Relaxed structures: Fm-3m NaF(100) on I23 Bi12GeO20(100)

10 cells of NaF(100) on 1 of Bi12GeO20(100), with [021] along [001]; the film is strained by −0.5% and −0.5% in the plane and +0.4% along its normal. The learned potential PET-MAD placed the film on the substrate, for up to three pairs of terminations. DFT then relaxed up to 6 Å on each side of the interface, with the rest of the substrate held and the rest of the film rigid, and the same atoms of each slab alone.

The interface (48 Bi, 80 F, 4 Ge, 80 Na and 80 O atoms), relaxed in r2SCAN+rVV10:
292
Lattice="10.1127 0 0 0 10.1127 0 0 0 51.2" pbc="T T F"
O 3.459 5.045 6.835
O 6.66 5.067 6.838
Bi 6.849 0.262 7.337
Bi 5 3.392 7.292
Bi 5.116 6.715 7.292
Bi 3.261 9.844 7.34
O 7.903 2.098 7.661
O 2.202 8.006 7.656
O 0.222 3.726 7.792
O 9.889 6.387 7.792
O 5.136 1.267 7.982
O 4.972 8.838 7.988
Bi 1.959 4.95 8.338
Bi 8.158 5.164 8.344
O 3.146 3.088 8.539
O 6.968 7.024 8.543
Bi 9.818 1.906 8.604
Bi 0.289 8.207 8.605
O 2.481 0.173 9.206
O 7.629 9.938 9.205
O 5.867 3.922 9.303
O 4.243 6.187 9.302
Bi 3.268 1.909 10.338
Bi 6.843 8.205 10.338
O 8.792 2.553 10.378
Ge 5.055 5.056 10.401
O 1.318 7.559 10.376
Bi 6.854 1.759 10.641
O 1.328 2.568 10.624
O 8.782 7.541 10.627
Bi 3.256 8.353 10.641
O 3.977 4.139 11.43
O 6.13 5.974 11.434
O 7.649 0.158 11.864
O 2.467 9.956 11.862
Bi 8.288 4.904 12.248
Bi 1.825 5.208 12.248
Bi 0.152 1.771 12.302
Bi 9.961 8.342 12.302
O 7.036 3.077 12.457
O 3.077 7.036 12.457
O 4.934 1.349 12.977
O 9.99 3.708 13.034
O 0.123 6.405 13.034
O 5.179 8.764 12.977
O 1.98 1.98 13.554
O 8.133 8.133 13.554
Bi 5.208 3.286 13.708
Bi 4.904 6.827 13.708
Bi 3.231 0.152 13.763
Bi 6.881 9.961 13.763
O 2.557 4.934 14.185
O 7.556 5.179 14.185
O 9.09 1.023 14.51
O 1.023 9.09 14.51
O 6.405 2.5 15.411
Bi 1.771 3.231 15.381
Bi 8.342 6.881 15.381
O 3.708 7.613 15.411
Ge 0 0 15.533
O 3.708 2.5 15.656
Bi 8.342 3.231 15.686
Bi 1.771 6.881 15.686
O 6.405 7.613 15.656
O 1.023 1.023 16.556
O 9.09 9.09 16.556
O 7.556 4.934 16.882
O 2.557 5.179 16.882
Bi 6.881 0.152 17.304
Bi 3.231 9.961 17.304
Bi 4.904 3.286 17.358
Bi 5.208 6.827 17.358
O 8.133 1.98 17.513
O 1.98 8.133 17.513
O 0.123 3.708 18.033
O 9.99 6.405 18.033
O 5.179 1.349 18.09
O 4.934 8.764 18.09
O 3.077 3.077 18.61
O 7.036 7.036 18.61
Bi 9.961 1.771 18.765
Bi 1.825 4.904 18.819
Bi 8.288 5.208 18.819
Bi 0.152 8.342 18.765
O 2.5 0.123 19.241
O 7.613 9.99 19.241
O 6.079 4.033 19.567
O 4.033 6.079 19.567
Bi 3.286 1.825 20.438
Bi 6.827 8.288 20.438
O 8.764 2.557 20.467
O 1.349 7.556 20.467
Ge 5.056 5.056 20.59
Bi 6.827 1.825 20.742
O 1.349 2.557 20.712
O 8.764 7.556 20.712
Bi 3.286 8.288 20.742
O 3.974 4.065 21.589
O 6.138 6.044 21.591
O 7.59 0.15 21.97
O 2.516 9.954 21.975
Bi 8.097 4.965 22.331
Bi 2.015 5.133 22.331
Bi 0.171 1.726 22.383
O 6.91 3.213 22.433
O 3.206 6.884 22.418
Bi 9.94 8.379 22.384
O 5.107 8.78 23.141
O 5.003 1.32 23.15
O 9.67 3.563 23.277
O 0.445 6.544 23.282
O 1.988 2.043 23.619
O 8.117 8.055 23.611
Bi 3.296 0.098 23.931
Bi 6.814 9.998 23.928
Bi 4.889 6.885 24.041
Bi 5.22 3.207 24.066
O 2.474 5.001 24.39
O 7.642 5.099 24.393
O 9.248 1.184 24.474
O 0.843 8.915 24.49
Bi 8.642 3.304 25.25
Bi 1.473 6.801 25.243
O 3.316 7.696 25.22
O 6.793 2.418 25.258
Ge 10.097 10.109 25.485
Bi 1.989 2.826 25.64
Bi 8.115 7.273 25.636
O 3.932 2.241 25.665
O 6.17 7.846 25.65
O 1.299 0.832 26.246
O 8.77 9.281 26.236
Na 4.519 1.488 27.95
Na 5.511 8.534 27.909
F 8.537 4.508 28.076
F 1.51 5.505 28.14
F 2.431 2.592 28.235
F 7.625 7.434 28.216
F 6.491 0.412 28.325
Na 7.424 2.402 28.292
F 5.516 3.514 28.35
Na 6.49 5.489 28.33
F 4.528 6.506 28.335
Na 2.609 7.605 28.336
F 3.539 9.598 28.33
Na 1.501 0.433 28.401
F 9.497 1.541 28.381
Na 0.398 3.502 28.429
Na 3.559 4.529 28.353
Na 9.649 6.503 28.425
F 0.541 8.473 28.372
Na 8.536 9.589 28.402
Na 6.482 0.437 30.567
F 1.475 0.471 30.638
F 4.492 1.489 30.61
Na 9.548 1.462 30.642
Na 2.506 2.476 30.6
F 7.538 2.478 30.604
F 0.462 3.521 30.624
Na 5.507 3.466 30.607
F 3.491 4.514 30.612
Na 8.529 4.476 30.637
Na 1.507 5.526 30.632
F 6.554 5.497 30.599
Na 4.537 6.541 30.606
F 9.57 6.484 30.62
F 2.499 7.529 30.616
Na 7.53 7.534 30.594
Na 0.486 8.544 30.641
F 5.545 8.519 30.616
F 8.562 9.536 30.637
Na 3.554 9.57 30.573
Na 1.485 0.452 32.911
F 6.531 0.451 32.902
Na 4.509 1.462 32.896
F 9.567 1.465 32.915
F 2.486 2.483 32.907
Na 7.534 2.464 32.905
Na 0.468 3.486 32.919
F 5.522 3.489 32.908
Na 3.503 4.498 32.91
F 8.555 4.489 32.911
F 1.479 5.513 32.911
Na 6.532 5.506 32.907
F 4.515 6.515 32.909
Na 9.566 6.515 32.917
Na 2.501 7.537 32.908
F 7.55 7.52 32.905
F 0.468 8.537 32.915
Na 5.527 8.542 32.897
Na 8.549 9.549 32.911
F 3.504 9.553 32.904
F 1.477 0.45 35.203
Na 6.533 0.45 35.203
F 4.511 1.461 35.203
Na 9.567 1.461 35.203
Na 2.488 2.472 35.203
F 7.545 2.472 35.203
F 0.466 3.483 35.203
Na 5.522 3.483 35.203
F 3.5 4.495 35.203
Na 8.556 4.495 35.203
Na 1.477 5.506 35.203
F 6.533 5.506 35.203
Na 4.511 6.517 35.203
F 9.567 6.517 35.203
F 2.488 7.529 35.203
Na 7.545 7.529 35.203
Na 0.466 8.54 35.203
F 5.522 8.54 35.203
Na 3.5 9.551 35.203
F 8.556 9.551 35.203
Na 1.477 0.45 37.486
F 6.533 0.45 37.486
Na 4.511 1.461 37.486
F 9.567 1.461 37.486
F 2.488 2.472 37.486
Na 7.545 2.472 37.486
Na 0.466 3.483 37.486
F 5.522 3.483 37.486
Na 3.5 4.495 37.486
F 8.556 4.495 37.486
F 1.477 5.506 37.486
Na 6.533 5.506 37.486
F 4.511 6.517 37.486
Na 9.567 6.517 37.486
Na 2.488 7.529 37.486
F 7.545 7.529 37.486
F 0.466 8.54 37.486
Na 5.522 8.54 37.486
F 3.5 9.551 37.486
Na 8.556 9.551 37.486
F 1.477 0.45 39.768
Na 6.533 0.45 39.768
F 4.511 1.461 39.768
Na 9.567 1.461 39.768
Na 2.488 2.472 39.768
F 7.545 2.472 39.768
F 0.466 3.483 39.768
Na 5.522 3.483 39.768
F 3.5 4.495 39.768
Na 8.556 4.495 39.768
Na 1.477 5.506 39.768
F 6.533 5.506 39.768
Na 4.511 6.517 39.768
F 9.567 6.517 39.768
F 2.488 7.529 39.768
Na 7.545 7.529 39.768
Na 0.466 8.54 39.768
F 5.522 8.54 39.768
Na 3.5 9.551 39.768
F 8.556 9.551 39.768
Na 1.483 0.453 42.066
F 6.54 0.454 42.06
Na 4.517 1.464 42.066
F 9.574 1.465 42.06
F 2.495 2.477 42.06
Na 7.551 2.476 42.066
Na 0.472 3.487 42.066
F 5.529 3.488 42.06
Na 3.506 4.498 42.066
F 8.563 4.499 42.06
F 1.484 5.51 42.06
Na 6.54 5.51 42.066
F 4.518 6.522 42.06
Na 9.573 6.521 42.066
Na 2.494 7.532 42.066
F 7.552 7.533 42.06
F 0.473 8.544 42.06
Na 5.528 8.543 42.066
F 3.507 9.555 42.06
Na 8.562 9.555 42.066
Na 6.534 0.448 44.344
Na 9.568 1.459 44.344
Na 2.489 2.471 44.344
Na 5.523 3.482 44.344
Na 8.557 4.493 44.344
Na 1.478 5.505 44.344
Na 4.512 6.516 44.344
Na 7.546 7.527 44.344
Na 0.467 8.538 44.344
Na 3.501 9.55 44.344
F 1.479 0.45 44.382
F 4.513 1.461 44.382
F 7.546 2.472 44.382
F 0.468 3.483 44.382
F 3.501 4.495 44.382
F 6.535 5.506 44.382
F 9.569 6.517 44.382
F 2.49 7.528 44.382
F 5.524 8.54 44.382
F 8.558 9.551 44.382

The strained slab of Fm-3m NaF(100) alone (80 F and 80 Na atoms), relaxed in r2SCAN+rVV10:
160
Lattice="10.1127 0 0 0 10.1127 0 0 0 30.24" pbc="T T F"
F 3.649 0.62 7.094
Na 8.704 0.62 7.108
F 0.616 1.631 7.093
Na 5.671 1.631 7.108
Na 2.638 2.643 7.11
F 7.695 2.642 7.092
F 4.661 3.654 7.093
Na 9.718 3.653 7.109
F 1.627 4.665 7.093
Na 6.684 4.664 7.109
Na 3.649 5.675 7.109
F 8.706 5.676 7.092
Na 0.614 6.688 7.109
F 5.672 6.687 7.093
F 2.638 7.699 7.093
Na 7.695 7.698 7.108
Na 4.661 8.71 7.111
F 9.717 8.71 7.092
Na 1.627 9.722 7.109
F 6.683 9.721 7.093
Na 3.65 0.621 9.395
F 8.707 0.621 9.398
Na 0.616 1.632 9.395
F 5.673 1.633 9.398
F 2.639 2.644 9.398
Na 7.695 2.643 9.394
Na 4.661 3.656 9.396
F 9.718 3.655 9.397
Na 1.628 4.667 9.392
F 6.684 4.666 9.398
F 3.65 5.677 9.398
Na 8.706 5.677 9.394
F 0.616 6.689 9.397
Na 5.673 6.688 9.394
Na 2.639 7.7 9.394
F 7.695 7.7 9.397
F 4.661 8.711 9.398
Na 9.717 8.711 9.394
F 1.627 9.722 9.398
Na 6.683 9.723 9.394
F 3.651 0.623 11.692
Na 8.707 0.622 11.692
F 0.618 1.633 11.692
Na 5.673 1.634 11.693
Na 2.639 2.645 11.693
F 7.697 2.645 11.692
F 4.663 3.656 11.692
Na 9.719 3.656 11.692
F 1.629 4.668 11.691
Na 6.686 4.668 11.693
Na 3.651 5.679 11.692
F 8.708 5.679 11.692
Na 0.617 6.691 11.692
F 5.674 6.69 11.692
F 2.64 7.701 11.692
Na 7.696 7.702 11.692
Na 4.662 8.713 11.693
F 9.719 8.713 11.692
Na 1.628 9.723 11.692
F 6.685 9.724 11.692
Na 3.652 0.623 13.986
F 8.709 0.623 13.986
Na 0.619 1.635 13.986
F 5.675 1.635 13.986
F 2.641 2.646 13.986
Na 7.697 2.646 13.986
Na 4.664 3.657 13.986
F 9.72 3.657 13.986
Na 1.63 4.668 13.986
F 6.686 4.668 13.986
F 3.652 5.68 13.986
Na 8.709 5.68 13.986
F 0.619 6.691 13.986
Na 5.675 6.691 13.986
Na 2.641 7.702 13.986
F 7.697 7.702 13.986
F 4.664 8.714 13.986
Na 9.72 8.714 13.986
F 1.63 9.725 13.986
Na 6.686 9.725 13.986
F 3.652 0.623 16.269
Na 8.709 0.623 16.269
F 0.619 1.635 16.269
Na 5.675 1.635 16.269
Na 2.641 2.646 16.269
F 7.697 2.646 16.269
F 4.664 3.657 16.269
Na 9.72 3.657 16.269
F 1.63 4.668 16.269
Na 6.686 4.668 16.269
Na 3.652 5.68 16.269
F 8.709 5.68 16.269
Na 0.619 6.691 16.269
F 5.675 6.691 16.269
F 2.641 7.702 16.269
Na 7.697 7.702 16.269
Na 4.664 8.714 16.269
F 9.72 8.714 16.269
Na 1.63 9.725 16.269
F 6.686 9.725 16.269
Na 3.652 0.623 18.551
F 8.709 0.623 18.551
Na 0.619 1.635 18.551
F 5.675 1.635 18.551
F 2.641 2.646 18.551
Na 7.697 2.646 18.551
Na 4.664 3.657 18.551
F 9.72 3.657 18.551
Na 1.63 4.668 18.551
F 6.686 4.668 18.551
F 3.652 5.68 18.551
Na 8.709 5.68 18.551
F 0.619 6.691 18.551
Na 5.675 6.691 18.551
Na 2.641 7.702 18.551
F 7.697 7.702 18.551
F 4.664 8.714 18.551
Na 9.72 8.714 18.551
F 1.63 9.725 18.551
Na 6.686 9.725 18.551
F 3.659 0.619 20.843
Na 8.715 0.62 20.849
F 0.625 1.63 20.843
Na 5.681 1.631 20.849
Na 2.647 2.642 20.849
F 7.704 2.642 20.843
F 4.671 3.653 20.843
Na 9.726 3.654 20.849
F 1.637 4.664 20.843
Na 6.692 4.665 20.849
Na 3.659 5.676 20.849
F 8.716 5.675 20.843
Na 0.625 6.688 20.849
F 5.682 6.687 20.843
F 2.648 7.698 20.843
Na 7.704 7.699 20.849
Na 4.67 8.71 20.849
F 9.727 8.709 20.843
Na 1.636 9.721 20.849
F 6.693 9.72 20.843
Na 3.653 0.625 23.127
Na 0.62 1.636 23.127
Na 7.698 2.647 23.127
Na 4.665 3.659 23.127
Na 1.631 4.67 23.127
Na 8.71 5.681 23.127
Na 5.676 6.693 23.127
Na 2.642 7.704 23.127
Na 9.721 8.715 23.127
Na 6.687 9.726 23.127
F 8.71 0.624 23.165
F 5.677 1.635 23.165
F 2.643 2.646 23.165
F 9.722 3.657 23.165
F 6.688 4.669 23.165
F 3.654 5.68 23.165
F 0.62 6.691 23.165
F 7.699 7.702 23.165
F 4.665 8.714 23.165
F 1.632 9.725 23.165

The interface (48 Bi, 80 F, 4 Ge, 80 Na and 80 O atoms), relaxed in r2SCAN+rVV10:
292
Lattice="10.1127 0 0 0 10.1127 0 0 0 51.2" pbc="T T F"
O 8.972 1.001 6.67
O 1.145 9.11 6.674
Ge 0.001 0 7.509
Bi 8.149 2.859 7.507
Bi 1.971 7.251 7.502
O 6.221 2.245 7.566
O 3.896 7.87 7.572
Bi 1.538 3.21 7.889
Bi 8.581 6.895 7.889
O 3.36 2.311 8.075
O 6.755 7.786 8.074
O 0.919 1.095 8.581
O 9.195 9.016 8.579
O 7.653 5.002 8.737
O 2.462 5.104 8.736
Bi 4.951 3.212 9.15
Bi 6.803 0.087 9.2
Bi 5.166 6.891 9.153
Bi 3.314 10.018 9.201
O 8.195 2.045 9.484
O 1.918 8.063 9.481
O 0.509 3.506 9.822
O 9.601 6.607 9.824
O 5.13 1.319 10.069
O 4.985 8.787 10.071
Bi 0.159 8.413 10.75
Bi 9.955 1.7 10.751
O 3.253 3.267 10.775
Bi 2.003 4.959 10.796
Bi 8.112 5.151 10.798
O 6.859 6.84 10.777
O 2.491 0.169 11.151
O 7.625 9.943 11.15
O 6.146 4.064 11.561
O 3.967 6.046 11.558
Bi 3.286 1.825 12.4
O 8.764 2.557 12.429
O 1.349 7.556 12.429
Bi 6.827 8.288 12.4
Ge 5.056 5.056 12.552
Bi 6.827 1.825 12.704
O 1.349 2.557 12.674
O 8.764 7.556 12.674
Bi 3.286 8.288 12.704
O 4.033 4.033 13.575
O 6.079 6.079 13.575
O 7.613 0.123 13.901
O 2.5 9.99 13.901
Bi 8.288 4.904 14.322
Bi 1.825 5.208 14.322
Bi 0.152 1.771 14.377
Bi 9.961 8.342 14.377
O 7.036 3.077 14.532
O 3.077 7.036 14.532
O 4.934 1.349 15.052
O 9.99 3.708 15.108
O 0.123 6.405 15.108
O 5.179 8.764 15.052
O 1.98 1.98 15.629
O 8.133 8.133 15.629
Bi 3.231 0.152 15.838
Bi 5.208 3.286 15.783
Bi 4.904 6.827 15.783
Bi 6.881 9.961 15.838
O 2.557 4.934 16.259
O 7.556 5.179 16.259
O 9.09 1.023 16.585
O 1.023 9.09 16.585
O 6.405 2.5 17.486
Bi 1.771 3.231 17.456
Bi 8.342 6.881 17.456
O 3.708 7.613 17.486
Ge 0 0 17.608
O 3.708 2.5 17.731
O 6.405 7.613 17.731
Bi 8.342 3.231 17.76
Bi 1.771 6.881 17.76
O 1.023 1.023 18.631
O 9.09 9.09 18.631
O 7.556 4.934 18.957
O 2.557 5.179 18.957
Bi 6.881 0.152 19.379
Bi 4.904 3.286 19.433
Bi 5.208 6.827 19.433
Bi 3.231 9.961 19.379
O 8.133 1.98 19.588
O 1.98 8.133 19.588
O 0.123 3.708 20.108
O 9.99 6.405 20.108
O 5.179 1.349 20.165
O 4.934 8.764 20.165
O 3.077 3.077 20.685
O 7.036 7.036 20.685
Bi 9.961 1.771 20.84
Bi 0.152 8.342 20.84
Bi 1.825 4.904 20.894
Bi 8.288 5.208 20.894
O 2.441 0.203 21.26
O 7.66 9.915 21.272
O 6.098 4.051 21.581
O 4.019 6.036 21.641
Bi 3.287 1.801 22.51
O 8.782 2.535 22.526
O 1.339 7.535 22.513
Bi 6.817 8.298 22.501
Ge 5.105 5.062 22.612
Bi 6.869 1.778 22.715
Bi 3.226 8.339 22.668
O 1.381 2.63 22.888
O 8.743 7.557 22.919
O 6.114 6.1 23.615
O 4.18 4.026 23.723
O 7.477 0.028 23.926
O 2.534 10.062 23.861
O 6.905 2.93 24.548
O 3.3 7.328 24.574
Bi 0.534 1.968 24.746
Bi 8.13 4.67 24.726
Bi 9.614 8.337 24.729
Bi 2.05 5.606 24.784
O 4.934 1.127 25.13
O 9.838 3.675 25.61
O 0.398 6.676 25.641
O 2.418 2.224 25.697
Bi 4.91 3.365 25.715
Bi 5.308 6.758 25.798
O 7.784 8.129 25.793
Bi 3.235 0.103 25.865
Bi 6.835 0.049 25.956
O 6.678 4.893 26.226
O 3.578 5.313 26.241
O 5.121 8.967 26.253
Na 9.695 3.673 28.143
Na 0.597 6.69 28.163
Na 2.528 2.717 28.268
F 5.603 6.701 28.281
Na 7.786 7.659 28.274
F 3.683 0.69 28.413
F 0.607 1.589 28.401
F 4.684 3.598 28.436
F 9.732 8.767 28.409
F 7.673 2.573 28.481
F 1.55 4.679 28.492
Na 6.764 4.653 28.472
Na 3.525 5.649 28.492
F 8.725 5.678 28.494
F 2.66 7.769 28.465
Na 8.757 0.644 28.609
Na 4.678 8.732 28.555
Na 1.593 9.71 28.594
F 6.727 9.733 28.569
Na 5.692 1.644 28.682
Na 0.62 1.676 30.747
F 2.642 2.651 30.714
Na 1.578 4.675 30.722
F 6.662 4.669 30.746
F 3.657 5.686 30.75
Na 8.74 5.673 30.718
Na 5.677 6.688 30.744
F 7.676 7.688 30.713
Na 9.707 8.678 30.744
Na 3.631 0.647 30.8
F 8.719 0.616 30.815
F 5.673 1.625 30.843
Na 7.716 2.664 30.786
F 9.702 3.642 30.768
Na 4.639 3.664 30.769
F 0.622 6.711 30.759
Na 2.617 7.691 30.762
F 4.657 8.727 30.776
F 1.624 9.743 30.792
Na 6.708 9.703 30.835
Na 2.632 2.656 33.049
F 1.627 4.67 33.05
F 8.702 5.679 33.05
Na 0.613 6.689 33.049
F 5.668 6.694 33.046
Na 7.697 7.689 33.05
F 3.644 0.628 33.068
Na 8.715 0.626 33.077
F 0.621 1.641 33.06
Na 5.673 1.638 33.092
F 7.692 2.647 33.072
F 4.656 3.661 33.059
Na 9.717 3.662 33.054
Na 6.683 4.671 33.051
Na 3.642 5.682 33.053
F 2.637 7.706 33.061
Na 4.653 8.713 33.07
F 9.708 8.709 33.057
Na 1.615 9.725 33.067
F 6.684 9.716 33.081
Na 3.647 0.624 35.355
F 8.703 0.624 35.355
Na 0.613 1.635 35.355
F 5.669 1.635 35.355
F 2.635 2.646 35.355
Na 7.692 2.646 35.355
Na 4.658 3.658 35.355
F 9.714 3.658 35.355
Na 1.624 4.669 35.355
F 6.681 4.669 35.355
F 3.647 5.68 35.355
Na 8.703 5.68 35.355
F 0.613 6.692 35.355
Na 5.669 6.692 35.355
Na 2.635 7.703 35.355
F 7.692 7.703 35.355
F 4.658 8.714 35.355
Na 9.714 8.714 35.355
F 1.624 9.725 35.355
Na 6.681 9.725 35.355
F 3.647 0.624 37.638
Na 8.703 0.624 37.638
F 0.613 1.635 37.638
Na 5.669 1.635 37.638
Na 2.635 2.646 37.638
F 7.692 2.646 37.638
F 4.658 3.658 37.638
Na 9.714 3.658 37.638
F 1.624 4.669 37.638
Na 6.681 4.669 37.638
Na 3.647 5.68 37.638
F 8.703 5.68 37.638
Na 0.613 6.692 37.638
F 5.669 6.692 37.638
F 2.635 7.703 37.638
Na 7.692 7.703 37.638
Na 4.658 8.714 37.638
F 9.714 8.714 37.638
Na 1.624 9.725 37.638
F 6.681 9.725 37.638
Na 3.647 0.624 39.92
F 8.703 0.624 39.92
Na 0.613 1.635 39.92
F 5.669 1.635 39.92
F 2.635 2.646 39.92
Na 7.692 2.646 39.92
Na 4.658 3.658 39.92
F 9.714 3.658 39.92
Na 1.624 4.669 39.92
F 6.681 4.669 39.92
F 3.647 5.68 39.92
Na 8.703 5.68 39.92
F 0.613 6.692 39.92
Na 5.669 6.692 39.92
Na 2.635 7.703 39.92
F 7.692 7.703 39.92
F 4.658 8.714 39.92
Na 9.714 8.714 39.92
F 1.624 9.725 39.92
Na 6.681 9.725 39.92
F 3.654 0.62 42.213
Na 8.709 0.62 42.219
F 0.62 1.631 42.213
Na 5.675 1.632 42.219
Na 2.642 2.643 42.219
F 7.699 2.642 42.213
F 4.665 3.653 42.213
Na 9.72 3.654 42.219
F 1.631 4.665 42.213
Na 6.687 4.665 42.219
Na 3.653 5.677 42.219
F 8.71 5.676 42.213
Na 0.619 6.688 42.219
F 5.676 6.687 42.213
F 2.643 7.698 42.213
Na 7.698 7.699 42.219
Na 4.664 8.71 42.219
F 9.721 8.71 42.213
Na 1.63 9.722 42.219
F 6.688 9.721 42.213
Na 3.648 0.625 44.497
F 8.705 0.624 44.534
Na 0.614 1.637 44.497
F 5.671 1.635 44.534
F 2.637 2.647 44.534
Na 7.693 2.648 44.497
Na 4.659 3.659 44.497
F 9.716 3.658 44.534
Na 1.625 4.67 44.497
F 6.682 4.669 44.534
F 3.648 5.68 44.534
Na 8.704 5.682 44.497
F 0.615 6.692 44.534
Na 5.67 6.693 44.497
Na 2.636 7.704 44.497
F 7.694 7.703 44.534
F 4.66 8.714 44.534
Na 9.715 8.716 44.497
F 1.626 9.726 44.534
Na 6.681 9.727 44.497
